Relaxed surfaces of Cs6PtGa4S10 (C2/m)

Miller indices refer to the conventional cell with roughly a = 13.7 Å, b = 15.6 Å, c = 7.4 Å, beta = 118.8°. A slab's termination, or an adsorbate's site, needn't be the most stable one. Unless it was free, the lattice is the bulk crystal's, which may come from another functional.

A (001) slab (12 Cs, 8 Ga, 2 Pt and 20 S atoms), relaxed in r2SCAN:
42
Lattice="10.3928 0 0 -1.3324 10.3071 0 0 0 27.5805" pbc="T T F"
Cs 2.405 2.736 8.734
Cs 8.715 6.7 8.735
Cs 5.527 9.502 8.735
S 9.508 1.607 8.976
S 5.107 5.81 9.001
S 0.374 9.636 8.976
S 5.745 2.063 9.921
S 1.31 5.962 9.921
Pt 0.065 0.073 10.524
Ga 8.008 2.245 10.53
Ga 5.708 4.229 10.544
Ga 3.463 6.203 10.544
Ga 1.199 8.23 10.53
S 7.831 4.453 11.298
S 3.412 8.337 11.298
S 8.802 0.795 12.065
S 4.059 4.617 12.11
S -0.34 8.831 12.065
Cs 6.757 7.686 12.539
Cs 3.777 0.85 12.802
Cs 0.359 3.855 12.802
Cs 6.362 3.791 14.778
Cs 2.944 6.795 14.778
Cs 9.024 10.266 15.042
S 2.662 3.028 15.471
S 8.312 6.851 15.516
S 5.729 9.121 15.516
S 9.283 3.193 16.283
S 1.976 9.615 16.283
Ga 3.258 1.443 17.036
Ga 1.013 3.416 17.036
Ga 9.106 5.401 17.05
Pt 6.656 7.572 17.056
Ga 4.189 9.723 17.05
S 5.411 1.684 17.659
S 0.976 5.582 17.659
S 1.614 1.836 18.58
S 7.605 6.039 18.605
S 5.014 8.317 18.605
Cs 8.398 0.946 18.845
Cs 4.316 4.91 18.846
Cs -0.139 8.45 18.845

A (20-1) slab (12 Cs, 8 Ga, 2 Pt and 20 S atoms), relaxed in r2SCAN:
42
Lattice="10.6522 0 0 -0.7875 10.6231 0 0 0 27.0602" pbc="T T F"
Cs 7.009 7.548 8.391
Cs 4.592 0.943 8.908
Cs 0.601 4.649 8.908
S 7.859 4.106 9.136
S 3.514 8.141 9.136
S 4.043 4.353 9.285
S 8.399 0.126 9.497
S -0.495 8.386 9.497
Ga 8.264 2.181 10.408
Ga 6.016 4.262 10.44
Ga 3.806 6.315 10.44
Ga 1.564 8.402 10.408
Pt 9.799 10.553 10.43
S 10.302 2.11 11.338
S 1.342 10.43 11.338
S 6.323 2.436 11.737
S 5.762 6.205 11.656
S 1.962 6.486 11.737
Cs 9.24 6.319 12.234
Cs 5.619 9.681 12.234
Cs 2.775 2.988 12.821
Cs 0.021 0.022 14.239
Cs 7.041 3.952 14.826
Cs 3.42 7.314 14.826
S 7.124 0.574 15.323
S 0.046 7.147 15.323
S 6.898 7.429 15.404
S 3.145 0.9 15.722
S 0.665 3.203 15.722
Pt 2.861 3.08 16.63
Ga 8.854 7.318 16.62
Ga 6.644 9.371 16.62
Ga 5.184 0.829 16.652
Ga 0.444 5.231 16.652
S 5.048 2.884 17.563
S 2.503 5.247 17.563
S 8.617 9.28 17.775
S 9.146 5.492 17.924
S 4.801 9.527 17.924
Cs 8.855 2.067 18.152
Cs 1.406 8.984 18.152
Cs 5.651 6.085 18.669

A (100) slab (12 Cs, 8 Ga, 2 Pt and 20 S atoms), relaxed in r2SCAN with the first 14 atoms held:
42
Lattice="7.3546 0 0 0 15.6114 0 0 0 26.6545" pbc="T T F"
S 1.557 1.719 10.849
S 1.557 13.893 10.849
S 7.027 4.849 12.014
S 7.027 10.762 12.014
Cs 3.477 5.369 12.437
Cs 3.477 10.242 12.437
Cs 4.195 0 12.452
Cs 0.571 2.437 14.217
Cs 7.208 7.806 14.203
Cs 0.571 13.175 14.217
S 4.376 2.957 14.641
S 4.376 12.655 14.641
S 2.492 6.087 15.805
S 2.492 9.524 15.805
Cs 3.155 0 8.371
S 0.484 4.807 8.64
Cs 4.216 4.781 8.587
S 0.484 10.804 8.64
Cs 4.216 10.831 8.587
S 5.784 1.74 9.833
S 5.784 13.872 9.833
S 5.706 7.806 10.015
Ga 0.027 3.266 10.301
Ga 0.089 6.311 10.297
Ga 0.089 9.301 10.297
Ga 0.027 12.345 10.301
Pt 7.335 0 10.354
S 1.785 7.806 10.648
S 2.264 0 16.006
Pt 4.068 7.806 16.3
Ga 3.96 1.495 16.357
Ga 4.021 4.54 16.353
Ga 4.021 11.072 16.353
Ga 3.96 14.116 16.357
S 5.698 0 16.64
S 5.619 6.066 16.822
S 5.619 9.545 16.822
S 3.565 2.999 18.015
S 3.565 12.613 18.015
Cs 7.187 3.025 18.068
Cs 7.187 12.587 18.068
Cs 0.893 7.806 18.283

A (31-1) slab (18 Cs, 12 Ga, 3 Pt and 30 S atoms), relaxed in r2SCAN with the first 26 atoms held:
63
Lattice="10.6522 0 0 2.0077 14.9358 0 0 0 30.2914" pbc="T T F"
Cs 6.997 5.406 12.529
Ga 8.824 9.158 12.715
S 4.73 11.604 12.953
S 8.501 11.387 13.163
Cs 12.029 11.743 13.423
S 11.298 5.025 13.473
Cs 10.65 1.554 13.609
Ga 11.062 7.261 13.564
S 7.18 2.547 14.34
S 3.165 2.89 14.428
Pt 2.795 5.239 14.468
S 2.426 7.588 14.509
S 9.063 7.931 14.597
Cs 5.592 8.924 15.328
Ga 5.18 3.218 15.373
S 4.944 5.453 15.464
Cs 6.221 13.672 15.514
S 9.749 14.028 15.774
S 2.868 13.81 15.984
Ga 7.418 1.321 16.222
Cs 9.245 5.073 16.408
Cs 9.792 10.645 16.868
Ga 11.62 14.397 17.054
S 5.517 1.908 17.292
S 9.288 1.69 17.502
Cs 2.164 2.046 17.762
Cs 4.48 0.242 8.322
Cs 9.743 11.196 9.536
S 10.216 14.546 9.589
Ga 7.988 1.814 9.851
S 6.101 2.846 10.008
S 6.333 12.178 9.955
S 2.299 12.425 10.107
S 10.125 2.174 10.201
Pt 12.497 14.772 10.227
S 2.072 0.135 10.991
Cs 2.639 3.584 11.026
Ga 4.335 12.835 10.968
Cs 3.435 8.925 11.093
S 6.924 8.777 11.495
S 10.74 8.571 11.652
Ga 6.627 11.006 11.881
Cs 5.779 0.019 12.233
Cs 2.82 6.878 17.884
S 3.481 10.279 17.903
Ga 3.22 12.518 17.944
S 10.001 7.742 18.663
S 6.061 8.157 18.669
Pt 5.66 10.519 18.794
S 5.26 12.848 18.852
S 11.843 13.147 18.927
Cs 6.927 4.502 19.483
Cs 8.39 14.135 19.493
Ga 8.037 8.488 19.695
S 7.818 10.727 19.811
S 10.661 4.361 20.116
Ga 10.214 6.567 20.61
S 3.879 4.12 20.679
Cs 11.471 10.284 20.696
Ga 1.974 4.958 20.98
S 8.318 7.212 21.622
S 1.522 7.008 21.761
Cs 4.944 7.772 21.873
